Relaxed structures: Ta4Pd

In Ta4Pd, every Pd atom was replaced by Cu or Pt. Each began in the structure of Ta4Pd, and the atoms and the lattice relaxed within its symmetry.

Ta4Pd (Fmmm), relaxed in r2SCAN+rVV10 (VASP):
{"group": "Fmmm", "cell": {"a": 3.412, "b": 4.543, "c": 22.28}, "sites": [["Pd", "4a", 0, 0, 0], ["Ta", "8i", 0, 0, 0.1976], ["Ta", "8i", 0, 0, 0.4039]]}

Ta4Pd (Fmmm), relaxed in MS-PBEl (VASP):
{"group": "Fmmm", "cell": {"a": 3.396, "b": 4.505, "c": 22.317}, "sites": [["Pd", "4a", 0, 0, 0], ["Ta", "8i", 0, 0, 0.1975], ["Ta", "8i", 0, 0, 0.4039]]}

Ta4Pd (Fmmm), relaxed in HSE06 (our DFT code):
{"group": "Fmmm", "cell": {"a": 3.456, "b": 4.53, "c": 22.201}, "sites": [["Pd", "4a", 0, 0, 0], ["Ta", "8i", 0, 0, 0.1971], ["Ta", "8i", 0, 0, 0.404]]}

Ta4Pd (Fmmm), relaxed in HISS (our DFT code):
{"group": "Fmmm", "cell": {"a": 3.519, "b": 4.491, "c": 21.967}, "sites": [["Pd", "4a", 0, 0, 0], ["Ta", "8i", 0, 0, 0.1966], ["Ta", "8i", 0, 0, 0.4041]]}

Ta4Cu (Fmmm), relaxed in PBEsol (our DFT code):
{"group": "Fmmm", "cell": {"a": 3.407, "b": 4.377, "c": 22.127}, "sites": [["Cu", "4a", 0, 0, 0], ["Ta", "8i", 0, 0, 0.1963], ["Ta", "8i", 0, 0, 0.408]]}

Ta4Cu (Fmmm), relaxed in HSE06 (our DFT code):
{"group": "Fmmm", "cell": {"a": 3.439, "b": 4.432, "c": 22.303}, "sites": [["Cu", "4a", 0, 0, 0], ["Ta", "8i", 0, 0, 0.1959], ["Ta", "8i", 0, 0, 0.4069]]}

Ta4Pt (Fmmm), relaxed in r2SCAN+rVV10 (VASP):
{"group": "Fmmm", "cell": {"a": 3.545, "b": 4.418, "c": 22.162}, "sites": [["Pt", "4a", 0, 0, 0], ["Ta", "8i", 0, 0, 0.1966], ["Ta", "8i", 0, 0, 0.4055]]}

Ta4Pt (Fmmm), relaxed in MS-PBEl (VASP):
{"group": "Fmmm", "cell": {"a": 3.522, "b": 4.38, "c": 22.191}, "sites": [["Pt", "4a", 0, 0, 0], ["Ta", "8i", 0, 0, 0.1968], ["Ta", "8i", 0, 0, 0.4057]]}

Ta4Pt (Fmmm), relaxed in HISS (our DFT code):
{"group": "Fmmm", "cell": {"a": 3.602, "b": 4.424, "c": 21.825}, "sites": [["Pt", "4a", 0, 0, 0], ["Ta", "8i", 0, 0, 0.1964], ["Ta", "8i", 0, 0, 0.4052]]}
